Relaxed surfaces of CuAlS2 (P-4m2)

Miller indices refer to the conventional cell with roughly a = 3.7 Å, c = 5.3 Å. A slab's termination, or an adsorbate's site, needn't be the most stable one. Unless it was free, the lattice is the bulk crystal's, which may come from another functional.

A (100) slab (8 Al, 8 Cu and 16 S atoms), relaxed in r2SCAN+rVV10:
32
Lattice="3.6718 0 0 0 10.6199 0 0 0 28.8271" pbc="T T F"
S 0 3.952 6.656
Al 1.836 3.525 7.818
S 1.836 6.477 8.72
Cu 0 5.117 8.76
S 1.836 1.499 8.904
Cu 0 0.355 9.404
Al 1.836 7.734 10.518
S 0 9.119 10.57
S 0 3.925 10.775
Al 1.836 2.596 10.889
Cu 0 10.467 12.413
S 1.836 6.597 12.509
Cu 0 5.259 12.619
S 1.836 1.226 12.654
Al 1.836 7.894 14.337
S 0 9.224 14.368
Al 1.836 2.584 14.49
S 0 3.914 14.459
S 1.836 6.536 16.173
Cu 0 10.569 16.208
S 1.836 1.287 16.318
Cu 0 5.157 16.414
Al 1.836 7.906 17.938
S 0 9.235 18.052
Al 1.836 2.424 18.309
S 0 3.809 18.257
Cu 0 5.665 19.423
S 1.836 6.809 19.923
S 1.836 1.167 20.107
Cu 0 10.427 20.067
Al 1.836 8.834 21.009
S 0 9.262 22.171

A (100) slab (12 Al, 12 Cu and 24 S atoms), relaxed in r2SCAN+rVV10 with the first 12 atoms held:
48
Lattice="3.6718 0 0 0 10.6199 0 0 0 36.1706" pbc="T T F"
Cu 0 0 16.249
S 1.836 1.355 16.249
Cu 0 5.31 16.249
S 1.836 6.665 16.249
Al 1.836 2.655 18.085
S 0 3.955 18.085
Al 1.836 7.965 18.085
S 0 9.265 18.085
Cu 0 0 19.921
S 1.836 1.355 19.921
Cu 0 5.31 19.921
S 1.836 6.665 19.921
S 0 4.048 6.626
Al 1.836 3.605 7.783
Cu 0 5.201 8.736
S 1.836 6.561 8.725
S 1.836 1.573 8.861
Cu 0 0.431 9.379
Al 1.836 7.813 10.526
S 0 9.201 10.558
S 0 4.001 10.74
Al 1.836 2.672 10.846
Cu 0 10.528 12.413
S 1.836 6.693 12.532
S 1.836 1.29 12.603
Cu 0 5.358 12.564
Al 1.836 2.66 14.414
S 0 3.986 14.386
Al 1.836 7.979 14.383
S 0 9.308 14.371
Al 1.836 2.669 21.787
S 0 3.998 21.799
Al 1.836 7.97 21.757
S 0 9.296 21.785
Cu 0 0.048 23.606
S 1.836 1.383 23.639
S 1.836 6.6 23.567
Cu 0 5.218 23.758
Al 1.836 7.982 25.325
S 0 9.311 25.43
Al 1.836 2.503 25.644
S 0 3.891 25.613
Cu 0 5.741 26.791
S 1.836 6.883 27.309
S 1.836 1.251 27.446
Cu 0 10.511 27.435
Al 1.836 8.915 28.387
S 0 9.358 29.544
